Relaxed structures: Fm-3m CdF2(110) on R3m GeTe(11-20)

4 cells of CdF2(110) on 3 of GeTe(11-20), with [1-10] along [1-102]; the film is strained by −0.1% and −4.9% in the plane and +2.6% along its normal. The learned potential PET-MAD placed the film on the substrate, for up to three pairs of terminations. DFT then relaxed up to 6 Å on each side of the interface, with the rest of the substrate held and the rest of the film rigid, and the same atoms of each slab alone.

The interface (40 Cd, 80 F, 33 Ge and 33 Te atoms), relaxed in r2SCAN+rVV10:
186
Lattice="4.6005 6.0019 0 -8.358 6.0019 0 0 0 56" pbc="T T F"
Te -0.215 2.761 7.378
Te -4.253 8.762 7.378
Te 0.066 8.762 7.378
Ge -4.338 6.07 7.647
Ge -0.019 6.07 7.647
Ge 4.301 6.07 7.647
Ge -2.24 2.937 9.258
Ge 2.08 2.937 9.258
Ge -1.959 8.939 9.258
Te -6.555 5.783 9.451
Te -2.236 5.783 9.451
Te 2.084 5.783 9.451
Te -0.178 2.795 11.644
Te -4.216 8.796 11.644
Te 0.103 8.796 11.644
Ge -0.087 0.078 11.723
Ge -4.125 6.08 11.723
Ge 0.194 6.08 11.723
Ge -2.038 2.988 13.708
Ge 2.281 2.988 13.708
Te -6.506 5.795 13.708
Te -2.186 5.795 13.708
Te 2.133 5.795 13.708
Ge -1.757 8.99 13.708
Te -0.167 2.794 15.796
Ge -4.057 5.989 15.796
Ge 0.262 5.989 15.796
Ge 4.582 5.989 15.796
Te -4.206 8.796 15.796
Te 0.114 8.796 15.796
Ge -2.038 2.988 17.884
Ge 2.281 2.988 17.884
Te -6.506 5.795 17.884
Te -2.186 5.795 17.884
Te 2.133 5.795 17.884
Ge -1.757 8.99 17.884
Te -0.167 2.794 19.973
Ge -4.057 5.989 19.973
Ge 0.262 5.989 19.973
Ge 4.582 5.989 19.973
Te -4.206 8.796 19.973
Te 0.114 8.796 19.973
Ge -2.038 2.988 22.061
Ge 2.281 2.988 22.061
Te -6.506 5.795 22.061
Te -2.186 5.795 22.061
Te 2.133 5.795 22.061
Ge -1.757 8.99 22.061
Te -0.194 2.767 24.143
Ge -4.127 6.038 24.05
Ge 4.48 6.009 24.088
Ge 0.276 6.062 24.139
Te -4.196 8.787 24.077
Te 0.107 8.77 24.183
Ge -2.211 2.976 26.207
Te -2.313 5.765 26.174
Ge 2.17 2.982 26.333
Te -6.534 5.711 26.365
Te 2.134 5.776 26.37
Ge -2.05 8.846 26.48
Ge -4.239 6.041 28.098
Ge 4.326 6.11 28.091
Te -0.09 2.789 28.184
Te -4.291 8.711 28.277
Te -0.016 8.664 28.32
Ge -0.071 5.952 28.814
F 1.441 5.844 29.902
F -0.951 6.119 30.655
Cd 0.937 2.678 30.903
F -7.42 6.472 30.854
F -3.226 3.611 31.014
F -5.36 5.108 31.007
Cd -3.256 5.787 31.003
Cd 3.434 5.801 30.963
Cd -0.902 8.908 30.953
F -1.19 1.967 31.12
F -2.967 7.973 31.055
F -5.485 9.703 31.132
F 0.03 3.664 32.728
Cd -2.287 2.793 32.841
F 2.131 6.392 32.823
F 0.074 8.025 32.794
F -2.14 5.117 32.942
Cd -6.439 5.798 32.871
Cd -0.019 5.833 32.931
F -4.261 6.56 32.946
F -6.393 8.026 32.895
Cd -4.177 8.808 32.854
F -1.96 9.54 32.901
F -4.009 11.082 32.922
F -1.231 2.088 34.73
Cd 0.958 2.803 34.805
F -3.34 3.505 34.786
F -5.416 5.074 34.839
Cd -3.233 5.812 34.848
Cd 3.245 5.803 34.816
F -7.523 6.542 34.846
F -3.126 8.091 34.831
Cd -0.94 8.822 34.828
F -5.22 9.539 34.801
F 1.044 5.06 34.856
F -1.03 6.572 34.853
Cd -2.294 2.809 36.763
F -0.099 3.544 36.761
F -2.189 5.078 36.762
Cd -6.473 5.81 36.763
Cd 0.006 5.81 36.763
F -4.278 6.545 36.761
F 2.201 6.545 36.761
F -6.368 8.079 36.762
F 0.111 8.079 36.762
Cd -4.173 8.811 36.763
F -1.978 9.546 36.761
F -4.068 11.08 36.762
F -1.25 2.077 38.714
Cd 0.946 2.809 38.715
F -3.339 3.544 38.712
F -5.429 5.078 38.714
F 1.051 5.078 38.714
Cd -3.233 5.81 38.715
Cd 3.246 5.81 38.715
F -7.518 6.545 38.712
F -1.039 6.545 38.712
F -3.128 8.079 38.714
Cd -0.933 8.811 38.715
F -5.218 9.546 38.712
Cd -2.294 2.809 40.666
F -0.099 3.544 40.664
F -2.189 5.078 40.665
Cd -6.473 5.81 40.666
Cd 0.006 5.81 40.666
F -4.278 6.545 40.664
F 2.201 6.545 40.664
F -6.368 8.079 40.665
F 0.111 8.079 40.665
Cd -4.173 8.811 40.666
F -1.978 9.546 40.664
F -4.068 11.08 40.665
F -1.25 2.077 42.617
Cd 0.946 2.809 42.617
F -3.339 3.544 42.615
F -5.429 5.078 42.617
F 1.051 5.078 42.617
Cd -3.233 5.81 42.617
Cd 3.246 5.81 42.617
F -7.518 6.545 42.615
F -1.039 6.545 42.615
F -3.128 8.079 42.617
Cd -0.933 8.811 42.617
F -5.218 9.546 42.615
Cd -2.294 2.808 44.535
Cd -6.473 5.809 44.535
Cd 0.006 5.809 44.535
Cd -4.173 8.81 44.535
F -0.097 3.54 44.565
F -2.192 5.078 44.567
F -4.276 6.541 44.565
F 2.203 6.541 44.565
F -6.371 8.079 44.567
F 0.108 8.079 44.567
F -1.976 9.542 44.565
F -4.071 11.08 44.567
F -1.234 2.068 46.464
F -3.35 3.548 46.466
F -5.413 5.069 46.464
F 1.067 5.069 46.464
F -7.529 6.549 46.466
F -1.05 6.549 46.466
F -3.112 8.07 46.464
F -5.229 9.55 46.466
Cd 0.948 2.808 46.581
Cd -3.231 5.809 46.581
Cd 3.249 5.809 46.581
Cd -0.93 8.81 46.581
Cd -2.284 2.813 48.315
Cd -6.463 5.814 48.315
Cd 0.016 5.814 48.315
Cd -4.163 8.815 48.315
F -0.129 3.568 48.492
F -2.139 5.058 48.493
F -4.308 6.569 48.492
F 2.171 6.569 48.492
F -6.318 8.059 48.493
F 0.162 8.059 48.493
F -2.008 9.57 48.492
F -4.017 11.06 48.493

The strained slab of Fm-3m CdF2(110) alone (40 Cd and 80 F atoms), relaxed in r2SCAN+rVV10:
120
Lattice="4.6005 6.0019 0 -8.358 6.0019 0 0 0 30.72" pbc="T T F"
F -1.17 1.989 6.568
F -3.329 3.514 6.569
F -5.349 4.99 6.568
F 1.131 4.991 6.568
F -7.507 6.515 6.568
F -1.028 6.515 6.568
F -3.048 7.991 6.568
F -5.207 9.516 6.569
Cd 0.991 2.752 6.737
Cd -3.189 5.753 6.736
Cd 3.291 5.753 6.737
Cd -0.889 8.754 6.737
Cd -2.251 2.752 8.482
Cd -6.43 5.753 8.482
Cd 0.05 5.753 8.482
Cd -4.129 8.754 8.482
F -0.068 3.49 8.58
F -2.132 5.015 8.581
F -4.248 6.491 8.579
F 2.232 6.491 8.579
F -6.311 8.016 8.581
F 0.168 8.016 8.581
F -1.947 9.492 8.579
F -4.011 11.016 8.581
F -1.211 2.022 10.483
Cd 0.987 2.752 10.516
F -3.294 3.483 10.483
F -5.391 5.023 10.483
F 1.089 5.022 10.482
Cd -3.192 5.753 10.516
Cd 3.287 5.753 10.516
F -7.473 6.484 10.483
F -0.994 6.484 10.482
F -3.09 8.024 10.482
Cd -0.892 8.755 10.516
F -5.173 9.486 10.482
Cd -2.254 2.752 12.436
F -0.06 3.487 12.434
F -2.149 5.021 12.435
Cd -6.433 5.753 12.436
Cd 0.046 5.753 12.436
F -4.239 6.488 12.434
F 2.241 6.488 12.434
F -6.328 8.022 12.435
F 0.151 8.022 12.435
Cd -4.133 8.754 12.436
F -1.938 9.489 12.434
F -4.028 11.023 12.435
F -1.21 2.02 14.386
Cd 0.985 2.752 14.387
F -3.299 3.487 14.385
F -5.389 5.021 14.386
F 1.09 5.021 14.386
Cd -3.194 5.753 14.387
Cd 3.285 5.753 14.387
F -7.478 6.488 14.385
F -0.999 6.488 14.385
F -3.089 8.022 14.386
Cd -0.893 8.754 14.387
F -5.178 9.489 14.385
Cd -2.254 2.752 16.339
F -0.06 3.487 16.336
F -2.149 5.021 16.338
Cd -6.433 5.753 16.339
Cd 0.046 5.753 16.339
F -4.239 6.488 16.336
F 2.241 6.488 16.336
F -6.328 8.022 16.338
F 0.151 8.022 16.338
Cd -4.133 8.754 16.339
F -1.938 9.489 16.336
F -4.028 11.023 16.338
F -1.21 2.02 18.289
Cd 0.985 2.752 18.29
F -3.299 3.487 18.288
F -5.389 5.021 18.289
F 1.09 5.021 18.289
Cd -3.194 5.753 18.29
Cd 3.285 5.753 18.29
F -7.478 6.488 18.288
F -0.999 6.488 18.288
F -3.089 8.022 18.289
Cd -0.893 8.754 18.29
F -5.178 9.489 18.288
Cd -2.254 2.751 20.207
F -0.057 3.483 20.238
F -2.152 5.021 20.24
Cd -6.433 5.752 20.207
Cd 0.046 5.752 20.207
F -4.236 6.484 20.238
F 2.243 6.484 20.238
F -6.331 8.023 20.24
F 0.148 8.023 20.24
Cd -4.133 8.753 20.207
F -1.936 9.485 20.238
F -4.031 11.024 20.24
F -1.194 2.011 22.137
F -3.31 3.491 22.139
F -5.373 5.012 22.137
F 1.106 5.012 22.137
F -7.489 6.492 22.139
F -1.01 6.492 22.139
F -3.073 8.013 22.137
F -5.189 9.493 22.139
Cd 0.988 2.751 22.254
Cd -3.191 5.752 22.254
Cd 3.288 5.752 22.254
Cd -0.891 8.753 22.254
Cd -2.245 2.756 23.988
Cd -6.424 5.757 23.988
Cd 0.056 5.757 23.988
Cd -4.123 8.758 23.988
F -0.089 3.511 24.164
F -2.099 5.002 24.166
F -4.268 6.512 24.164
F 2.211 6.512 24.164
F -6.278 8.003 24.166
F 0.201 8.003 24.166
F -1.968 9.513 24.164
F -3.978 11.004 24.166
